Relaxed structures from a DFT study of gaseous WH2Cl4; name: tetrachlorodihydridotungsten

They can include metastable forms and fragments. An ion may have rearranged or come apart. Learned potentials proposed many of the starting structures.

The neutral form of WH2Cl4 (4 Cl, 2 H and 1 W atoms, singlet), relaxed in ωB97X-D3(BJ):
7
pbc="F F F"
W 0.09 0.235 0.067
H -0.165 -0.924 -1.092
H -0.65 -1.186 0.496
Cl 1.968 -0.941 0.438
Cl 0.992 1.318 -1.737
Cl -0.231 0.649 2.296
Cl -2.003 0.85 -0.468

The cation of WH2Cl4 (4 Cl, 2 H and 1 W atoms, charge +1, doublet), relaxed in ωB97X-D3(BJ):
7
pbc="F F F"
W 0.105 0.432 0.338
H -0.236 -1.362 -1.278
H -0.639 -1.635 -0.701
Cl 1.13 -1.156 1.436
Cl 1.144 0.934 -1.527
Cl 0.558 2.151 1.598
Cl -2.063 0.637 0.135

The anion of WH2Cl4 (4 Cl, 2 H and 1 W atoms, charge -1, doublet), relaxed in ωB97X-D3(BJ):
7
pbc="F F F"
W 0.072 0.164 0.043
H -0.285 -1.007 -1.086
H -0.738 -1.223 0.484
Cl 2.124 -0.871 0.501
Cl 1.012 1.136 -1.887
Cl -0.227 0.557 2.348
Cl -1.959 1.245 -0.403
